Relaxed structures: amorphous As12Se58Te30

A learned potential made each cell by melting and quenching, and DFT then relaxed it at 0 K.

A cell of the glass, with its volume free (As12Se58Te30), relaxed in r2SCAN+rVV10:
100
Lattice="14.8371 0 0 0 14.8371 0 0 0 14.8371" pbc="T T T"
Se 12.113 4.163 0.045
Se 3.561 9.06 0.015
Te 6.049 9.003 0.583
Se 7.28 0.397 0.733
Se 6.981 5.36 1.162
Te 13.778 9.867 1.241
Se 5.204 3.831 1.276
As 10.404 5.347 1.296
Se 13.323 0.582 1.352
Te 2.703 10.956 1.528
Te 9.718 10.086 1.829
Te 1.914 6.613 1.859
Te 10.865 0.868 2.038
Te 4.649 14.472 1.95
Se 6.28 7.253 2.411
Se 12.067 6.702 2.472
Se 7.809 1.651 2.659
Se 9.777 12.407 2.84
Te 13.612 3.671 3.319
Se 2.361 13.755 3.347
Se 14.388 1.227 3.374
Se 11.062 3.156 3.378
Se 6.27 13.172 3.396
Se 12.854 9.928 3.525
Se 1.568 4.992 3.815
As 3.263 3.227 4.024
Te 10.656 7.685 4.335
Te 11.992 12.599 4.316
Te 2.686 8.687 4.391
As 7.339 0.139 4.595
Se 10.881 0.111 4.664
Se 5.229 4.477 4.807
Se 3.085 12.359 5.018
Se 5.129 0.899 5.289
Se 0.615 7.592 5.435
Te 9.948 5.417 5.844
Se 7.683 6.61 6.019
Se 2.335 3.134 6.256
Se 5.683 10.201 6.286
Se 14.21 13.298 6.447
Te 0.929 0.876 6.539
Te 14.061 9.437 6.498
As 5.495 2.897 6.64
Se 13.209 1.853 6.69
Se 13.095 4.169 6.664
Te 4.32 8.015 6.666
Te 8.099 2.602 7.061
Te 9.572 12.258 7.141
Te 3.516 13.861 7.101
Te 10.731 0.015 7.661
Se 7.131 12.886 7.666
Se 8.963 9.529 8.061
As 7.209 5.923 8.328
Se 11.82 11.398 8.45
As 12.939 13.523 8.439
Te 1.941 5.662 8.485
As 6.572 10.292 8.486
Te 1.767 12.153 8.534
Se 12.741 4.894 8.907
Se 0.159 9.425 8.854
Se 5.957 7.818 9.17
Te 7.34 1.067 9.42
Te 3.564 2.085 9.479
Se 1.309 3.429 9.453
As 10.479 4.23 9.461
Se 9.277 6.36 9.464
Te 3.692 10.602 9.778
Se 13.466 8.048 10.094
Se 9.39 9.566 10.387
Se 2.34 7.103 10.584
Se 7.414 3.276 10.767
As 9.084 11.912 10.866
Se 2.714 0.29 11.056
Te 13.371 0.997 11.315
Te 4.871 12.607 11.381
As 0.192 6.719 11.539
Se 11.356 12.491 11.534
Se 11.252 4.498 11.735
Te 13.511 10.107 12.14
Se 7.036 14.736 12.161
Se 6.19 10.573 12.402
Se 11.097 1.085 12.477
Se 3.775 3.392 12.486
As 9.117 5.104 12.738
Te 1.701 12.031 12.695
Te 14.742 2.761 12.872
Se 8.234 11.44 13.092
Te 6.859 2.174 13.211
Se 0.445 8.46 13.209
As 3.366 1.139 13.287
Se 11.001 13.785 13.488
Se 14.307 11.985 13.941
Se 9.844 6.874 14.218
Se 9.029 3.23 14.294
Se 1.251 1.273 14.413
Se 13.381 6.126 14.366
Se 3.603 4.584 14.552
Se 3.176 12.848 14.651
Se 0.711 5.245 14.804
Se 11.415 10.137 14.815

A cell of the glass, with its volume free (As12Se58Te30), relaxed in r2SCAN+rVV10:
100
Lattice="14.7212 0 0 0 14.7212 0 0 0 14.7212" pbc="T T T"
As 2.683 8.924 0.218
Se 11.092 1.274 0.286
Se 6.193 9.573 0.561
Se 11.816 9.553 0.571
Se 2.361 11.386 0.804
Se 0.769 4.17 0.998
Se 6.027 5.81 1.037
Se 14.048 10.132 0.99
Te 5.965 2.161 1.292
Se 1.131 1.884 1.369
Te 12.649 14.439 1.56
Te 11.296 3.684 1.809
Te 8.1 13.745 1.795
Te 7.346 7.937 2.144
Se 7.389 4.193 2.161
Se 9.793 11.932 2.166
Se 13.053 6.699 2.522
Se 3.349 8.349 2.542
Te 3.579 5.865 2.628
Se 14.115 1.333 2.889
Se 9.826 2.132 3.268
Se 10.515 8.589 3.448
Se 8.739 10.133 3.51
Se 5.539 12.09 3.503
Se 5.209 1.053 3.616
Se 2.331 13.641 3.819
Se 11.648 5.299 3.916
Se 1.376 5.39 4.217
Te 14.481 7.756 4.319
Te 12.723 10.147 4.429
Te 3.216 11.268 4.361
As 0.052 13.26 4.542
As 4.571 3.164 4.576
Se 11.587 14.064 5.082
Te 7.798 0.11 5.277
Se 5.475 8.747 5.276
Te 9.743 3.336 5.515
Se 2.466 2.458 5.592
Te 6.03 6.042 5.644
Se 0.36 11.1 5.581
As 5.717 13.212 5.636
Te 9.576 12.813 6.015
Te 12.343 3.038 6.378
Se 6.08 3.37 6.383
As 2.427 5.732 6.403
Se 0.045 14.717 6.482
Te 9.153 7.968 6.614
Se 2.132 8.1 6.709
Se 11.587 10.458 6.722
Se 3.17 0.576 6.82
Se 6.849 11.419 6.85
Se 11.124 6.573 7.244
Se 0.302 4.966 7.347
As 12.649 13.928 7.258
As 4.414 8.759 7.404
Se 5.313 6.611 8.056
Te 12.953 8.345 8.096
Se 12.151 1.368 8.311
Se 3.408 12.649 8.663
Se 6.373 14.651 8.703
Te 0.89 10.185 8.8
Se 3.14 1.586 8.972
Se 14.348 6.295 9.126
Te 8.282 8.966 9.113
As 6.921 12.358 9.12
Te 9.625 3.165 9.31
Se 9.23 13.041 9.393
Te 10.405 10.725 9.654
Te 0.691 12.79 9.764
Se 7.871 4.922 9.852
As 4.23 14.398 9.992
Se 12.803 12.867 10.418
Se 14.7 3.273 10.497
Se 11.259 5.803 10.807
Se 1.502 8.79 10.926
Se 0.474 1.129 11.32
Se 6.659 1.687 11.305
As 8.994 6.35 11.424
Te 9.156 1.565 11.574
Se 6.844 10.392 11.789
Se 0.863 4.722 12.104
Te 3.263 10.253 12.056
Se 4.856 7.687 12.196
Te 12.128 7.43 12.546
Se 13.215 1.079 12.728
As 13.28 13.382 12.722
Te 11.132 10.478 12.945
Te 3.442 2.071 12.998
Te 5.853 3.459 13.063
As 7.026 8.597 13.236
Se 1.57 11.793 13.345
Te 5.294 12.885 13.283
Se 9.107 4.901 13.414
Se 11.057 13.021 13.616
Se 3.499 6.637 13.72
Te 7.89 13.597 13.75
Se 14.058 4.549 13.916
Se 4.024 0.111 14.552
Te 10.377 6.683 14.698
Se 0.397 8.235 14.708

A cell of the glass, with its volume free (As12Se58Te30), relaxed in r2SCAN+rVV10:
100
Lattice="14.8233 0 0 0 14.8233 0 0 0 14.8233" pbc="T T T"
Se 6.513 7.894 0.023
Se 3.211 9.608 0.168
Se 8.988 5.295 0.283
Te 12.632 3.505 0.363
Se 9.842 8.803 0.379
As 4.249 7.481 0.765
Te 0.63 0.678 0.891
Se 13.562 8.724 1.043
Se 1.302 6.164 1.055
Se 11.438 11.956 1.349
Se 1.767 3.935 1.706
Te 8.154 10.252 1.737
Te 11.054 5.403 1.835
As 11.544 9.532 1.933
Te 4.287 3.872 2.02
Se 13.493 0.726 2.579
Se 2.069 11.679 2.762
Te 5.902 12.561 2.897
Se 2.419 0.208 2.964
Se 4.614 8.193 3.058
Se 8.698 1.846 3.349
Se 13.67 13.36 3.368
As 10.075 14.655 3.396
Se 1.487 9.55 3.583
Se 8.109 9.047 3.96
Se 14.035 9.658 4.116
Se 10.705 4.552 4.291
Te 2.933 6.711 4.32
Se 4.306 4.599 4.521
Te 1.258 13.439 4.509
Se 5.407 1.144 4.573
Te 8.437 13.081 4.663
Te 0.379 4.467 4.922
Te 12.171 6.485 5.143
Te 4.715 11.944 5.25
Te 10.034 10.167 5.321
As 7.689 1.356 5.485
Se 0.602 2.008 5.611
Se 10.554 14.463 5.75
Se 7.23 3.646 6.128
Se 14.578 10.847 6.153
Se 13.157 1.718 6.324
Se 6.319 7.809 6.307
Se 12.664 12.261 6.35
Te 4.29 14.654 6.381
Se 10.612 7.975 6.53
Se 6.571 11.499 7.03
As 14.104 5.008 7.288
Te 9.312 4.309 7.407
Se 3.509 9.208 7.376
Se 0.041 7.284 7.496
Te 3.225 3.263 7.928
Se 5.883 6.091 7.868
As 5.841 9.427 8.048
Se 3.546 5.894 8.129
Te 13.173 0.12 8.297
Se 1.745 12.39 8.276
Se 12.133 11.542 8.639
Te 7.598 0.152 8.929
Se 1.935 0.807 8.855
Se 0.891 3.905 8.871
Se 2.236 10.19 9.05
As 10.02 12.775 9.034
Se 8.484 10.93 9.556
Se 5.212 3.26 9.715
Se 8.757 3.848 9.848
As 0.418 7.076 9.908
Se 7.52 7.193 10.138
Te 10.393 9.264 10.127
As 2.703 13.725 10.053
Te 9.634 1.438 10.343
Se 13.874 9.003 10.281
Se 13.063 1.551 10.376
Se 13.703 5.25 10.563
Te 5.656 0.993 10.697
Se 10.551 13.461 11.233
Se 11.667 6.295 11.262
As 5.417 7.152 11.291
As 0.447 1.397 11.446
Se 0.864 13.844 11.695
Se 8.978 8.037 11.873
Se 5.373 9.489 11.855
Te 2.861 4.404 12.079
Se 3.15 9.485 12.638
Se 12.494 11.309 12.582
Te 7.995 12.668 12.584
Te 14.01 9.222 12.9
Se 6.322 6.106 13.336
Te 0.651 5.603 13.398
Te 3.849 13.314 13.406
Se 13.848 1.42 13.528
As 10.727 2.542 13.5
Te 4.554 2.94 13.652
Te 12.386 7.063 13.651
Se 10.887 0.245 14.263
Se 5.955 12.199 14.276
Se 3.645 0.701 14.68
Se 8.685 2.99 14.709
Te 13.432 12.398 14.703
Te 8.434 14.471 14.683

A cell of the glass, with its volume free (As12Se58Te30), relaxed in r2SCAN+rVV10:
100
Lattice="14.7275 0 0 0 14.7275 0 0 0 14.7275" pbc="T T T"
Se 6.137 3.32 0.177
Se 11.38 11.179 0.163
Te 12.774 7.673 0.281
Se 1.095 13.565 0.543
Se 14.076 5.479 0.696
Te 1.589 2.379 0.862
Se 4.622 8.65 1.045
Se 6.017 0.23 1.064
Se 12.023 2.151 1.058
Te 10.251 6.852 1.135
As 9.729 2.787 1.241
As 14.696 11.542 1.17
Se 7.877 9.771 1.317
Se 2.856 4.491 1.628
Se 7.056 11.824 2.112
Te 10.317 9.957 2.211
Se 6.991 6.041 2.261
Te 3.812 14.548 2.359
As 6.501 3.691 2.553
Se 1.82 10.88 2.563
Se 10.356 13.762 2.578
Se 12.2 0.463 2.757
Se 3.692 7.695 2.945
Te 1.073 8.463 3.043
Se 0.372 1.989 3.053
Se 4.188 3.689 3.365
Se 13.021 9.31 3.451
Te 8.445 0.271 3.816
Se 10.217 4.183 3.981
Se 1.272 0.03 4.073
Se 6.598 9.016 4.428
Se 4.863 13.7 4.547
Se 13.383 5.504 4.609
Se 9.808 7.25 4.775
Se 8.814 9.388 5.135
Te 4.201 11.279 5.103
Se 6.04 1.91 5.321
Te 12.124 3.322 5.269
Te 1.11 5.436 5.381
Te 12.299 9.636 5.83
Se 1.826 11.879 5.939
Te 7.768 4.063 5.958
Se 9.557 0.472 6.08
Se 4.555 6.061 6.086
Te 2.586 1.275 6.164
Te 1.312 8.035 6.264
Te 12.844 12.321 6.302
Se 0.092 1.628 6.643
Te 5.212 8.474 6.692
Se 9.419 6.149 6.83
Te 8.802 12.932 7.118
As 6.167 13.486 7.338
Se 5.997 1.144 7.535
Se 5.923 4.89 7.57
Se 11.323 3.668 7.756
Se 2.167 13.102 7.909
Te 7.843 8.301 8.378
Se 2.993 2.907 8.506
Se 12.455 1.844 8.663
Se 7.252 10.741 8.663
As 0.029 2.796 8.766
Se 13.279 6.776 8.945
Te 1.791 7.047 8.924
Te 13.038 12.12 9.022
Se 0.061 10.213 9.196
Se 10.208 8.784 9.385
As 8.66 1.551 9.48
As 2.232 11.228 9.455
As 10.961 6.495 9.7
Te 4.121 8.158 9.739
Te 10.153 14.046 9.873
Te 5.849 13.19 9.97
As 2.874 1.234 10.149
Se 0.445 0.96 10.236
Te 8.343 5.05 10.265
Te 6.539 0.949 11
Se 9.739 3.023 11.104
As 13.919 7.181 11.229
Te 3.793 4.894 11.3
Se 2.042 12.594 11.45
Te 8.465 11.219 11.73
Se 6.297 4.291 11.796
Se 0.264 5.049 11.779
Te 11.687 0.556 11.888
Se 11.66 6.63 11.998
Se 3.072 2.664 12.214
As 14.555 11.953 12.198
Se 4.783 10.73 12.305
Se 6.721 9.411 12.461
Te 10.689 9.988 12.749
Se 14.156 13.883 13.628
Se 1.029 5.882 13.847
Se 0.484 10.309 13.83
Se 10.39 14.382 13.899
Se 4.495 7.049 14.065
Se 8.758 1.262 14.215
Se 10.023 4.619 14.413
Te 6.798 5.751 14.366
Se 4.539 11.872 14.373
As 6.704 12.892 14.7

A cell of the glass, with its volume free (As12Se58Te30), relaxed in r2SCAN+rVV10:
100
Lattice="14.7826 0 0 0 14.7826 0 0 0 14.7826" pbc="T T T"
Te 0.345 0.139 0.072
Te 11.526 13.739 0.25
Se 7.169 6.843 0.315
As 4.853 10.23 0.277
Te 7.861 11.669 0.285
Se 14.375 8.323 0.427
Se 2.439 10.83 0.354
Se 8.141 0.605 0.497
Se 9.51 6.559 0.514
Te 14.157 4.417 0.587
Te 12.977 1.878 0.822
Te 9.215 2.968 0.79
Te 13.087 11.758 1.468
As 2.811 1.201 2.23
As 6.012 2.73 2.169
Se 7.341 12.683 2.585
Se 5.267 4.978 2.727
Se 2.259 13.67 2.668
Te 1.168 4.49 2.838
Se 9.307 9.472 2.798
As 9.567 7.082 2.882
Se 12.003 7.08 3.061
Se 7.986 2.809 3.447
Se 4.393 8.106 3.514
Se 0.993 2.082 3.559
Se 0.62 8.065 3.582
Se 6.049 10.998 3.57
Se 4.715 1.369 3.751
Se 13.096 12.645 3.835
Te 9.696 14.552 3.839
Te 2.505 9.737 3.929
Se 11.548 1.416 4.347
As 7.58 9.346 4.452
Se 10.869 12.289 4.548
Se 6.521 5.344 4.73
Te 3.456 13.273 4.909
Se 11.979 8.444 4.985
Te 0.958 6.602 5.694
Te 4.417 6.63 5.72
Se 9.888 5.959 6.244
Se 8.303 10.865 6.186
Te 1.289 11.965 6.239
Te 4.131 3.532 6.376
As 11.415 1.483 6.751
Se 12.801 3.41 6.751
Se 1.656 3.511 6.758
Te 12.532 6.818 6.914
Te 1.005 14.69 6.855
Se 9.034 2.111 7.1
Se 4.616 9.678 7.187
Se 13.399 10.971 7.309
Te 12.232 13.309 7.272
Se 0.107 8.192 7.479
As 9.386 9.172 7.548
Se 7.497 7.58 7.681
Te 6.357 13.876 7.9
Te 8.847 4.455 7.956
Se 8.862 13.353 8.09
Se 4.93 5.06 8.278
As 3.737 11.618 8.433
Te 3.677 1.091 8.734
Se 14.032 14.429 8.734
As 13.986 2.928 8.872
Se 5.839 8.632 8.957
Te 2.21 5.13 9.114
Se 14.252 5.269 9.376
Se 13.396 10.095 9.48
Se 9.085 10.3 9.636
Se 5.559 12.419 9.833
Se 2.573 10.082 9.915
Se 9.325 14.733 9.954
Se 5.765 1.872 10.117
Se 12.078 2.281 10.163
As 11.042 4.44 10.474
Se 2.589 14.265 10.456
Te 9.878 8.222 10.886
Se 2.883 6.83 11.074
Se 0.823 0.88 11.189
Te 0.716 11.291 11.165
Se 7.627 7.128 11.367
Se 9.136 3.4 11.509
Se 11.221 12.001 11.539
Te 13.479 7.284 11.734
Se 9.23 13.241 11.762
As 4.346 2.675 11.882
Te 12.95 13.548 12.649
Se 5.569 4.514 12.85
Te 12.052 5.129 12.896
Te 1.591 5.792 12.974
Se 4.893 8.748 13.114
Se 7.115 0.603 13.178
Te 2.426 12.551 13.224
Se 1.524 1.738 13.281
Se 10.514 2.519 13.285
As 7.286 8.504 13.34
Se 4.788 0.927 13.51
Se 12.923 9.086 13.489
Se 5.602 12.26 14.011
Se 1.717 8.282 14.264
Te 3.749 4.687 14.595

A cell of the glass, with its volume free (As12Se58Te30), relaxed in r2SCAN+rVV10:
100
Lattice="14.656 0 0 0 14.656 0 0 0 14.656" pbc="T T T"
Se 2.927 5.305 0.018
Se 12.515 12.036 0.146
Se 12.354 14.365 0.235
Te 7.53 9.039 0.428
Se 5.632 1.082 1.05
As 1.77 3.588 1.295
Se 9.705 9.817 1.46
Se 7.178 12.567 1.615
Te 2.806 14.244 1.656
Te 10.829 1.896 1.912
Se 12.237 7.664 2.028
As 5.543 3.313 2.081
Se 6.598 7.465 2.306
Se 4.298 7.927 2.329
Se 12.686 11.226 2.331
Se 1.056 12.429 2.323
Te 9.684 12.436 2.337
Te 12.726 5.168 2.423
Se 0.676 5.352 2.541
Te 4.347 10.525 2.634
Se 0.237 1.353 2.744
As 6.479 14.456 2.945
Se 9.655 4.354 2.955
As 13.764 13.781 2.954
Se 3.405 3.465 3.125
Se 9.46 0.501 3.46
Se 12.832 2.112 3.636
Se 4.281 13.427 3.615
Te 0.722 8.344 4.138
As 8.215 9.662 4.453
Se 6.495 2.948 4.561
Se 5.872 10.444 4.677
Se 9.411 11.76 4.791
Te 9.119 5.08 5.335
Se 13.442 9.413 5.354
Se 13.77 13.52 5.371
Se 10.929 7.007 5.544
Se 5.316 6.245 5.705
Se 1.949 6.763 5.715
As 1.48 13.715 5.755
As 3.901 8.234 5.872
Se 1.933 11.351 5.98
Te 5.256 1.428 6.142
Te 14.653 2.775 6.214
Se 6.911 14.148 6.378
Se 10.899 0.061 6.632
Se 8.025 9.507 6.809
As 14.465 10.906 7.002
Se 12.984 4.389 7.209
Te 8.744 1.182 7.351
Te 7.168 6.689 7.423
Te 10.529 8.023 7.836
Te 5.14 11.203 7.868
Se 14.322 7.265 7.994
Te 1.786 1.947 8.123
Se 1.38 14.084 8.142
Te 10.7 3.694 8.182
Se 4.383 8.763 8.199
Se 0.811 9.244 8.49
Se 11.478 11.46 8.485
As 4.79 3.656 8.748
Te 12.103 13.935 8.73
Se 7.092 4.324 8.76
Se 12.43 7.026 9.401
Se 5.258 1.353 9.494
Te 2.058 5.819 9.469
Se 3.668 12.074 9.786
Se 7.214 12.832 10.331
As 10.957 10.644 10.705
Se 3.921 4.526 10.837
Te 11.467 3.38 10.859
Se 9.628 6.715 10.993
Te 7.972 8.667 10.974
As 5.57 11.101 10.95
Se 5.923 7.107 11.19
Se 13.135 9.692 11.333
Te 9.632 1.376 11.446
Se 0.05 11.415 11.391
Se 1.155 6.966 11.492
Se 0.777 3.233 11.582
Te 2.336 14.409 11.681
Se 10.994 12.727 11.866
Te 4.787 1.322 12.001
Te 7.619 3.132 12.136
As 13.847 1.57 12.421
Te 7.411 13.82 12.638
Te 3.595 9.628 13.028
Te 14.623 5.091 13.113
Se 10.426 6.494 13.218
Se 5.095 7.564 13.334
Se 5.273 11.633 13.299
Se 9.313 12.173 13.417
Se 0.938 0.332 13.744
Te 0.725 11.666 13.912
Se 12.922 3.014 14.065
Se 4.868 4.118 14.324
Se 12.906 8.22 14.487
Se 8.331 3.327 14.597
Te 8.365 5.97 14.581
Te 0.714 8.921 14.612
